Relaxed point defects in Ba7CoV6O21Cl4 (Cmcm)

Each is one defect in a periodic cell, named by the atoms that it adds and removes. Nearby atoms may have rearranged, and its site needn't be the most stable one. Unless it was free, the lattice is the bulk crystal's, which may come from another functional.

One O vacancy (Ba14Cl8Co2O41V12, net moment 4 μB), relaxed in r2SCAN+U:
77
Lattice="8.3778 5.3006 0 -8.3778 5.3006 0 0 10.6011 14.8025" pbc="T T T"
Ba -2.378 3.334 0.476
Ba 2.405 3.333 0.539
O -6.925 6.122 1.187
O 6.868 6.106 1.218
O -3.264 9.147 1.224
O 3.228 9.169 1.228
O 1.395 5.817 1.418
O -1.414 5.819 1.561
O 4.193 6.39 1.59
Cl -0.024 8.692 1.595
O -4.271 6.418 1.685
O 0.002 3.566 1.932
V 5.467 5.349 1.866
V -5.549 5.367 1.872
V 0.031 5.24 2.225
Ba 2.546 7.43 3.486
Cl 5.542 8.649 3.629
O -2.583 10.414 3.642
O 2.386 10.388 3.621
Ba -2.601 7.313 3.725
Cl -5.633 8.731 3.683
Ba -0.096 12.114 3.674
O 0.218 5.844 3.915
V -3.046 10.613 5.383
V 2.734 10.619 5.382
O -0.059 14.103 5.526
O -4.396 11.586 5.643
V -0.141 5.206 5.67
O 3.956 11.711 5.65
O -1.721 5.783 5.935
Cl -0.051 8.517 5.869
O -3.336 9.088 6.002
O 3.157 9.119 6.005
O 1.324 11.324 6.065
O -1.668 11.352 6.087
Ba 5.794 8.575 6.775
Ba 2.359 13.781 6.79
O -7.593 10.621 7.353
Co -0.162 10.622 7.355
Ba -2.581 7.366 7.932
Ba 2.359 7.461 7.918
O -1.668 9.889 8.622
O 1.325 9.916 8.646
O 3.157 12.122 8.702
O -3.336 12.152 8.706
Cl -0.051 12.722 8.838
O -1.719 15.457 8.771
V -0.139 16.033 9.037
O 3.956 9.531 9.056
O -4.395 9.655 9.065
O -0.058 7.137 9.182
V -3.046 10.629 9.326
V 2.735 10.623 9.326
O 0.218 15.395 10.792
Ba -0.095 9.126 11.035
Cl -5.632 12.512 11.026
Ba -2.601 13.928 10.982
O -2.582 10.829 11.067
O 2.39 10.853 11.088
Cl 5.543 12.592 11.077
Ba 2.548 13.81 11.221
V 0.032 16 12.482
V -5.548 15.874 12.837
V 5.467 15.892 12.842
O 0.003 17.675 12.775
O -4.27 14.823 13.025
Cl -0.023 12.549 13.115
O 4.194 14.849 13.117
O -1.412 15.421 13.146
O 1.395 15.424 13.289
O -3.264 12.093 13.485
O 3.23 12.072 13.482
O -6.924 15.119 13.522
O 6.869 15.136 13.49
Ba -2.377 17.908 14.231
Ba 2.404 17.908 14.169
Co -0.029 10.621 14.755
